Relaxed crystal structures

Sr8O7 (Fm-3m), relaxed in r2SCAN:
{"group": "Fm-3m", "cell": {"a": 10.427}, "sites": [["Sr", "8c", 0.25, 0.25, 0.25], ["Sr", "24e", 0.2545, 0, 0], ["O", "4b", 0.5, 0.5, 0.5], ["O", "24d", 0, 0.25, 0.25]]}

Sr15SiO16 (R3m), relaxed in r2SCAN:
{"group": "R3m", "cell": {"a": 14.512, "c": 9.028}, "sites": [["Si", "3a", 0, 0, 0.0695], ["Sr", "9b", 0.1622, 0.8378, 0.3223], ["Sr", "9b", 0.9144, 0.0856, 0.3436], ["Sr", "9b", 0.0802, 0.9198, 0.6788], ["Sr", "18c", 0.7559, 0.0064, -0.0137], ["O", "9b", 0.0636, 0.9364, 0.157], ["O", "9b", 0.903, 0.097, 0.8035], ["O", "3a", 0, 0, 0.5063], ["O", "9b", 0.8328, 0.1672, 0.1667], ["O", "18c", 0.7481, 0.7452, 0.4908]]}

Sr26SiO27 (R3m), relaxed in r2SCAN:
{"group": "R3m", "cell": {"a": 10.918, "c": 26.961}, "sites": [["Si", "3a", 0, 0, 0.0231], ["Sr", "9b", 0.8869, 0.1131, 0.1149], ["Sr", "9b", 0.1065, 0.8935, 0.8934], ["Sr", "18c", 0.6754, 0.0073, 0.9971], ["Sr", "9b", 0.2228, 0.7772, 0.109], ["Sr", "9b", 0.7745, 0.2255, 0.8852], ["Sr", "3a", 0, 0, 0.3322], ["Sr", "3a", 0, 0, 0.6658], ["Sr", "9b", 0.5557, 0.4443, 0.1109], ["Sr", "9b", 0.4456, 0.5544, 0.8894], ["O", "9b", 0.0853, 0.9147, 0.0527], ["O", "9b", 0.8728, 0.1272, 0.9364], ["O", "3a", 0, 0, 0.1696], ["O", "3a", 0, 0, 0.8337], ["O", "9b", 0.7787, 0.2213, 0.0556], ["O", "9b", 0.2203, 0.7797, 0.9452], ["O", "3a", 0, 0, 0.4913], ["O", "9b", 0.8894, 0.1106, 0.6111], ["O", "9b", 0.1118, 0.8882, 0.3874], ["O", "18c", 0.6718, 0.0042, 0.4976]]}

Sr23SiO24 (Cm), relaxed in r2SCAN:
{"group": "Cm", "cell": {"a": 10.306, "b": 14.568, "c": 10.994, "beta": 89.36}, "sites": [["Si", "2a", 0.0342, 0, 0.0471], ["Sr", "2a", 0.4868, 0, -0.0024], ["Sr", "2a", 0.0022, 0, 0.3423], ["Sr", "2a", 0.5017, 0, 0.333], ["Sr", "2a", -0.0007, 0, 0.6841], ["Sr", "2a", 0.499, 0, 0.6702], ["Sr", "4b", 0.255, 0.129, 0.1728], ["Sr", "4b", 0.7491, 0.1188, 0.159], ["Sr", "4b", 0.2475, 0.1244, 0.5032], ["Sr", "4b", 0.7532, 0.1243, 0.5017], ["Sr", "4b", 0.2379, 0.1283, 0.8323], ["Sr", "4b", 0.7574, 0.1207, 0.8392], ["Sr", "4b", 0, 0.2474, 0.9904], ["Sr", "4b", 0.0025, 0.2539, 0.3371], ["Sr", "4b", -0.0021, 0.2561, 0.6618], ["O", "2a", 0.2061, 0, 0.0217], ["O", "2a", 0.7088, 0, 0.0023], ["O", "2a", 0.2529, 0, 0.3364], ["O", "2a", 0.7526, 0, 0.3314], ["O", "2a", 0.2478, 0, 0.6707], ["O", "2a", 0.7502, 0, 0.6688], ["O", "4b", 0.0146, 0.0961, 0.1479], ["O", "4b", 0.4982, 0.1295, 0.1663], ["O", "4b", 0.0009, 0.1268, 0.4937], ["O", "4b", 0.5, 0.1229, 0.493], ["O", "4b", -0.0008, 0.143, 0.8119], ["O", "4b", 0.4904, 0.1229, 0.8342], ["O", "4b", 0.2509, 0.2507, 0.0024], ["O", "4b", 0.2519, 0.2522, 0.3318], ["O", "4b", 0.2475, 0.2501, 0.6644]]}

Sr23SiO24 (Pm), relaxed in r2SCAN:
{"group": "Pm", "cell": {"a": 7.288, "b": 7.305, "c": 15.47, "beta": 89.02}, "sites": [["Si", "1a", 0.0667, 0, 0.0292], ["Sr", "1a", 0.0062, 0, 0.3347], ["Sr", "1a", -0.0057, 0, 0.661], ["Sr", "1a", 0.5282, 0, 0.0007], ["Sr", "1a", 0.5105, 0, 0.3333], ["Sr", "1a", 0.497, 0, 0.6678], ["Sr", "1b", 0.9594, 0.5, -0.0009], ["Sr", "1b", 0.0039, 0.5, 0.3324], ["Sr", "1b", -0.0045, 0.5, 0.6684], ["Sr", "1b", 0.4654, 0.5, -0.0027], ["Sr", "1b", 0.5099, 0.5, 0.333], ["Sr", "1b", 0.4941, 0.5, 0.6707], ["Sr", "2c", 0.2662, 0.2532, 0.1707], ["Sr", "2c", 0.2525, 0.2514, 0.5002], ["Sr", "2c", 0.2326, 0.2378, 0.834], ["Sr", "2c", 0.7575, 0.2508, 0.1587], ["Sr", "2c", 0.75, 0.2518, 0.5006], ["Sr", "2c", 0.7466, 0.2438, 0.8369], ["O", "1a", 0.0399, 0, 0.1466], ["O", "1a", 0.0007, 0, 0.4934], ["O", "1a", -0.0093, 0, 0.8126], ["O", "1a", 0.5177, 0, 0.1682], ["O", "1a", 0.5025, 0, 0.4994], ["O", "1a", 0.4933, 0, 0.8349], ["O", "1b", 0.0107, 0.5, 0.1635], ["O", "1b", 0.0008, 0.5, 0.4992], ["O", "1b", -0.0051, 0.5, 0.8384], ["O", "1b", 0.5049, 0.5, 0.1687], ["O", "1b", 0.5015, 0.5, 0.4974], ["O", "1b", 0.4758, 0.5, 0.8343], ["O", "2c", 0.2149, 0.1882, 0.0119], ["O", "2c", 0.2552, 0.249, 0.3325], ["O", "2c", 0.2462, 0.2502, 0.6658], ["O", "2c", 0.6986, 0.289, -0.0004], ["O", "2c", 0.7591, 0.2486, 0.3292], ["O", "2c", 0.7439, 0.2534, 0.6652]]}

Sr4H2O3 (R-3m), relaxed in r2SCAN:
{"group": "R-3m", "cell": {"a": 3.669, "c": 38.083}, "sites": [["Sr", "6c", 0, 0, 0.1185], ["Sr", "6c", 0, 0, 0.3723], ["O", "3a", 0, 0, 0], ["O", "6c", 0, 0, 0.2556], ["H", "6c", 0, 0, 0.1847]]}

Sr19SiO20 (P21), relaxed in r2SCAN:
{"group": "P2_1", "cell": {"a": 10.32, "b": 10.303, "c": 13.21, "beta": 78.1}, "sites": [["Si", "2a", 0.0729, 0.0398, 0.8332], ["Sr", "2a", 0.0499, 0.4857, 0.7942], ["Sr", "2a", 0.3047, 0.2584, 0.8035], ["Sr", "2a", 0.2878, 0.745, 0.7998], ["Sr", "2a", 0.5359, -0.0004, 0.7976], ["Sr", "2a", 0.5494, 0.5023, 0.7996], ["Sr", "2a", 0.7967, 0.2361, 0.8009], ["Sr", "2a", 0.8071, 0.7634, 0.7976], ["Sr", "2a", 0.1009, 0.2376, 0.5944], ["Sr", "2a", 0.0973, 0.7562, 0.6055], ["Sr", "2a", 0.3374, 0.001, 0.5969], ["Sr", "2a", 0.3497, 0.4987, 0.5972], ["Sr", "2a", 0.6013, 0.2484, 0.5996], ["Sr", "2a", 0.5975, 0.7513, 0.6016], ["Sr", "2a", 0.856, -0.001, 0.6036], ["Sr", "2a", 0.8499, 0.4964, 0.6094], ["Sr", "2a", 0.2529, 0.0055, 0.0078], ["Sr", "2a", 0.749, 0.0052, 0.9902], ["Sr", "2a", 0.998, 0.2604, 0.017], ["Sr", "2a", 0.5008, 0.2541, 0.0031], ["O", "2a", 0.059, 0.2113, 0.8199], ["O", "2a", 0.0479, 0.7073, 0.7999], ["O", "2a", 0.2468, 0.0172, 0.8142], ["O", "2a", 0.2946, 0.4988, 0.8059], ["O", "2a", 0.5465, 0.2508, 0.8015], ["O", "2a", 0.5394, 0.75, 0.7996], ["O", "2a", 0.7558, -0.0001, 0.7997], ["O", "2a", 0.7996, 0.4897, 0.8046], ["O", "2a", 0.1064, -0.0024, 0.572], ["O", "2a", 0.1025, 0.4894, 0.604], ["O", "2a", 0.3485, 0.2489, 0.6028], ["O", "2a", 0.3464, 0.7518, 0.6021], ["O", "2a", 0.5896, 0.0001, 0.5993], ["O", "2a", 0.5971, 0.4996, 0.6021], ["O", "2a", 0.8513, 0.2441, 0.6043], ["O", "2a", 0.8487, 0.7507, 0.6021], ["O", "2a", 0.0215, 0.0202, 0.9704], ["O", "2a", 0.4972, 0.0045, 0.0002], ["O", "2a", 0.2498, 0.259, 0.0046], ["O", "2a", 0.7535, 0.2545, 0.0014]]}

Sr23SiO24 (Pm), relaxed in r2SCAN:
{"group": "Pm", "cell": {"a": 6.339, "b": 21.848, "c": 6.299, "beta": 109.16}, "sites": [["Si", "1a", 0.1209, 0, 0.0579], ["Sr", "1a", 0.5299, 0, 0.552], ["Sr", "2c", 0.5536, 0.0799, 0.0297], ["Sr", "2c", 0.9992, 0.0809, 0.5331], ["Sr", "2c", 1.002, 0.1629, 0.9976], ["Sr", "2c", 0.4971, 0.1706, 0.502], ["Sr", "2c", 0.5014, 0.2491, 0], ["Sr", "2c", 0, 0.2495, 0.5012], ["Sr", "2c", -0.0007, 0.3325, -0.0009], ["Sr", "2c", 0.4993, 0.3341, 0.4989], ["Sr", "2c", 0.4997, 0.4165, -0.0006], ["Sr", "2c", -0.0003, 0.4165, 0.4994], ["Sr", "1b", -0.0005, 0.5, -0.0008], ["Sr", "1b", 0.4995, 0.5, 0.4992], ["O", "1a", 0.2595, 0, 0.8468], ["O", "1a", 0.748, 0, 0.3248], ["O", "2c", 0.2463, 0.0635, 0.2266], ["O", "2c", 0.7222, 0.0964, 0.7278], ["O", "2c", 0.2519, 0.166, 0.7553], ["O", "2c", 0.7626, 0.1658, 0.2591], ["O", "2c", 0.2455, 0.2496, 0.2443], ["O", "2c", 0.7484, 0.2503, 0.7488], ["O", "2c", 0.2517, 0.3329, 0.75], ["O", "2c", 0.7494, 0.333, 0.2504], ["O", "2c", 0.2494, 0.4166, 0.2493], ["O", "2c", 0.7491, 0.4166, 0.7486], ["O", "1b", 0.2497, 0.5, 0.7494], ["O", "1b", 0.7499, 0.5, 0.2496]]}

Sr15GeO16 (R3m), relaxed in r2SCAN:
{"group": "R3m", "cell": {"a": 14.529, "c": 8.998}, "sites": [["Ge", "3a", 0, 0, 0.0527], ["Sr", "9b", 0.1636, 0.8364, 0.3243], ["Sr", "9b", 0.915, 0.085, 0.3396], ["Sr", "9b", 0.0811, 0.9189, 0.674], ["Sr", "18c", 0.7546, 0.0048, 0.9887], ["O", "9b", 0.0699, 0.9301, 0.1582], ["O", "9b", 0.9059, 0.0941, 0.8094], ["O", "3a", 0, 0, 0.503], ["O", "9b", 0.8329, 0.1671, 0.1657], ["O", "18c", 0.7488, 0.7469, 0.492]]}

Sr23SiO24 (Cm), relaxed in r2SCAN:
{"group": "Cm", "cell": {"a": 10.292, "b": 7.309, "c": 22.007, "beta": 88.16}, "sites": [["Si", "2a", 0.0484, 0, 0.0318], ["Sr", "2a", 0.4789, 0, 0.9869], ["Sr", "2a", 0.0273, 0, 0.1742], ["Sr", "2a", 0.5189, 0, 0.1684], ["Sr", "2a", 0.0113, 0, 0.3361], ["Sr", "2a", 0.5113, 0, 0.3345], ["Sr", "2a", -0.0001, 0, 0.5012], ["Sr", "2a", 0.5, 0, 0.5004], ["Sr", "2a", -0.0115, 0, 0.6679], ["Sr", "2a", 0.4886, 0, 0.6654], ["Sr", "2a", -0.0218, 0, 0.8403], ["Sr", "2a", 0.4764, 0, 0.8266], ["Sr", "4b", 0.2727, 0.2729, 0.0787], ["Sr", "4b", 0.2674, 0.2506, 0.2505], ["Sr", "4b", 0.2556, 0.25, 0.4176], ["Sr", "4b", 0.2442, 0.25, 0.584], ["Sr", "4b", 0.2328, 0.2501, 0.7502], ["Sr", "4b", 0.2233, 0.2546, 0.9154], ["O", "2a", 0.2181, 0, 0.0139], ["O", "2a", 0.7018, 0, 0.0022], ["O", "2a", 0.2793, 0, 0.166], ["O", "2a", 0.766, 0, 0.1659], ["O", "2a", 0.26, 0, 0.3318], ["O", "2a", 0.763, 0, 0.3319], ["O", "2a", 0.2501, 0, 0.4982], ["O", "2a", 0.7501, 0, 0.4982], ["O", "2a", 0.2394, 0, 0.6651], ["O", "2a", 0.7378, 0, 0.665], ["O", "2a", 0.2228, 0, 0.8333], ["O", "2a", 0.7309, 0, 0.8336], ["O", "4b", 0.0327, 0.191, 0.0822], ["O", "4b", 0.0171, 0.2565, 0.249], ["O", "4b", 0.0058, 0.2495, 0.4149], ["O", "4b", -0.0056, 0.2507, 0.5804], ["O", "4b", -0.0169, 0.2483, 0.7452], ["O", "4b", -0.0301, 0.2794, 0.907]]}

Sr23SiO24 (Amm2), relaxed in r2SCAN:
{"group": "Amm2", "cell": {"a": 21.847, "b": 10.353, "c": 7.305}, "sites": [["Si", "2a", 0, 0, 0.0898], ["Sr", "2a", 0, 0, 0.5442], ["Sr", "8f", 0.0797, 0.2631, 0.2748], ["Sr", "4c", 0.1642, 0, 0.9977], ["Sr", "4c", 0.1707, 0, 0.5026], ["Sr", "8f", 0.2492, 0.25, 0.251], ["Sr", "4c", 0.3328, 0, -0.0003], ["Sr", "4c", 0.3341, 0, 0.4997], ["Sr", "8f", 0.4165, 0.25, 0.25], ["Sr", "2b", 0.5, 0, -0.0001], ["Sr", "2b", 0.5, 0, 0.4999], ["O", "4d", 0, 0.2664, 0.03], ["O", "4c", 0.0625, 0, 0.2293], ["O", "4c", 0.096, 0, 0.7298], ["O", "8f", 0.1665, 0.2484, 0.0056], ["O", "4c", 0.2496, 0, 0.2463], ["O", "4c", 0.2502, 0, 0.7492], ["O", "8f", 0.3332, 0.2506, 0.0006], ["O", "4c", 0.4166, 0, 0.2498], ["O", "4c", 0.4166, 0, 0.7494], ["O", "4e", 0.5, 0.25, 0.0001]]}
